Relaxed structures from a DFT study of a free-standing (101) film of 4 cation layers cut from polar orthorhombic (Pca21) HfO2; polar axis c, with 1 × (F⁻ added on the positive face and O replaced by F on the negative face) per 36 Å² cell

They can include metastable forms, forms that only their symmetry keeps from distorting, and reference structures, such as a clean host or a free molecule. Many lattices were held, and may come from another functional. Learned potentials proposed many of the starting structures, and made any amorphous part.

A film (2 F, 8 Hf and 15 O atoms), relaxed in r2SCAN+rVV10:
25
Lattice="5.0147 0 0 0 7.2581 0 0 0 22.8" pbc="T T F"
F 0.437 0.484 7.004
O 2.629 5.714 8.313
O 2.304 2.146 8.457
Hf 1.482 0.212 8.611
Hf 1.401 4.054 8.559
O 4.535 3.55 8.806
O 0.385 5.895 9.281
Hf 3.677 2.239 10.131
O 0.429 1.18 10.225
Hf 3.721 5.496 10.245
O 2.838 0.197 10.259
O 2.19 3.91 10.314
O 4.526 3.878 11.354
Hf 1.441 0.321 11.925
O 2.664 2.072 11.987
O 2.263 5.619 12.015
O 4.719 6.479 11.966
Hf 1.28 3.733 12.388
O 0.428 1.821 13.062
Hf 3.692 5.608 13.502
O 2.797 0.186 13.833
O 2.782 3.803 13.906
O 0.332 4.658 13.899
Hf 3.687 2.007 13.951
F 4.148 1.85 15.796

A film (2 F, 8 Hf and 15 O atoms), relaxed in r2SCAN+rVV10:
25
Lattice="5.0147 0 0 0 7.2581 0 0 0 22.1" pbc="T T F"
F 4.553 0.775 6.996
O 1.836 5.795 6.986
Hf 1.24 0.278 7.84
O 2.03 2.252 7.752
Hf 1.162 4.197 7.947
O 4.242 3.89 8.206
O 0.444 6.055 9.055
O 2.704 0.164 9.382
Hf 3.468 2.28 9.393
O 0.266 1.344 9.561
O 2.1 3.993 9.696
Hf 3.695 5.495 9.846
O 4.439 3.838 10.768
Hf 1.213 0.318 11.035
O 2.626 1.921 11.284
O 2.169 5.702 11.487
O 4.537 6.51 11.454
Hf 1.232 3.679 11.779
O 0.424 1.758 12.373
Hf 3.588 5.587 13.035
O 0.245 4.603 13.25
O 2.693 3.718 13.262
Hf 3.728 1.961 13.375
O 3.078 0.128 13.704
F 4.427 2.266 15.114

A film (2 F, 8 Hf and 15 O atoms), relaxed in r2SCAN+rVV10:
25
Lattice="5.0147 0 0 0 7.2581 0 0 0 22.8" pbc="T T F"
F 0.464 0.403 7.009
O 2.638 5.733 8.358
O 2.28 2.111 8.48
Hf 1.4 4.033 8.532
Hf 1.457 0.19 8.65
O 4.581 3.389 8.662
O 0.349 5.826 9.265
Hf 3.687 2.242 10.096
O 2.83 0.206 10.331
O 0.401 1.108 10.253
O 2.204 3.932 10.289
Hf 3.692 5.522 10.272
O 4.551 3.846 11.199
Hf 1.448 0.361 11.99
O 2.648 2.164 12.011
O 2.247 5.612 12.064
O 4.772 6.362 12.095
Hf 1.214 3.706 12.352
O 0.369 1.801 12.98
Hf 3.571 5.666 13.563
O 2.8 0.293 13.803
O 4.93 4.191 13.877
Hf 3.709 2.296 13.959
O 2.482 3.932 13.998
F 4.049 1.888 15.791
